Relaxed crystal structures

PdS2Br6 (P-1), relaxed in r2SCAN+rVV10:
{"group": "P-1", "cell": {"a": 5.031, "b": 6.369, "c": 8.474, "alpha": 102.9, "beta": 98.87, "gamma": 100.56}, "sites": [["Pd", "1a", 0, 0, 0], ["S", "2i", 0.2841, 0.2729, 0.2158], ["Br", "2i", 0.0253, 0.5217, 0.2217], ["Br", "2i", 0.2821, 0.1893, 0.4547], ["Br", "2i", 0.332, 0.1418, 0.8419]]}

Cs2PdBr4 (Cmce), no spin, relaxed in r2SCAN+rVV10:
{"group": "Cmce", "cell": {"a": 16.904, "b": 7.694, "c": 7.694}, "sites": [["Pd", "4a", 0, 0, 0], ["Cs", "8d", 0.3607, 0, 0], ["Br", "8d", 0.149, 0, 0], ["Br", "8f", 0, 0.2283, 0.2283]]}

Cs2PdBr4 (Cmce), relaxed in r2SCAN+rVV10:
{"group": "Cmce", "cell": {"a": 16.904, "b": 7.694, "c": 7.693}, "sites": [["Pd", "4a", 0, 0, 0], ["Cs", "8d", 0.3607, 0, 0], ["Br", "8d", 0.149, 0, 0], ["Br", "8f", 0, 0.2283, 0.2283]]}

Ba3PdBr4 (I4/mcm), relaxed in r2SCAN+rVV10:
{"group": "I4/mcm", "cell": {"a": 8.594, "c": 13.897}, "sites": [["Pd", "4c", 0, 0, 0], ["Ba", "4a", 0, 0, 0.25], ["Ba", "8h", 0.3406, 0.8406, 0], ["Br", "16l", 0.1498, 0.6498, 0.1515]]}

Ca3PdBr4 (P-3m1), relaxed in r2SCAN+rVV10:
{"group": "P-3m1", "cell": {"a": 4.161, "c": 16.078}, "sites": [["Pd", "1a", 0, 0, 0], ["Ca", "2d", "1/3", "2/3", 0.1077], ["Ca", "1b", 0, 0, 0.5], ["Br", "2d", "2/3", "1/3", 0.206], ["Br", "2d", "1/3", "2/3", 0.4012]]}

Cs2AgPdBr5 (P4/mmm), relaxed in r2SCAN+rVV10:
{"group": "P4/mmm", "cell": {"a": 7.622, "c": 5.177}, "sites": [["Pd", "1a", 0, 0, 0], ["Ag", "1c", 0.5, 0.5, 0], ["Cs", "2e", 0, 0.5, 0.5], ["Br", "4j", 0.2284, 0.2284, 0], ["Br", "1d", 0.5, 0.5, 0.5]]}

Rb2PdBr4 (Cmce), relaxed in r2SCAN+rVV10:
{"group": "Cmce", "cell": {"a": 16.304, "b": 7.518, "c": 7.518}, "sites": [["Pd", "4a", 0, 0, 0], ["Rb", "8d", 0.3632, 0, 0], ["Br", "8d", 0.1555, 0, 0], ["Br", "8f", 0, 0.2345, 0.2346]]}

Cs2PdBr4 (Cmce), relaxed in r2SCAN:
{"group": "Cmce", "cell": {"a": 17.039, "b": 7.853, "c": 7.853}, "sites": [["Pd", "4a", 0, 0, 0], ["Cs", "8d", 0.3622, 0, 0], ["Br", "8d", 0.1475, 0, 0], ["Br", "8f", 0, 0.2234, 0.2234]]}
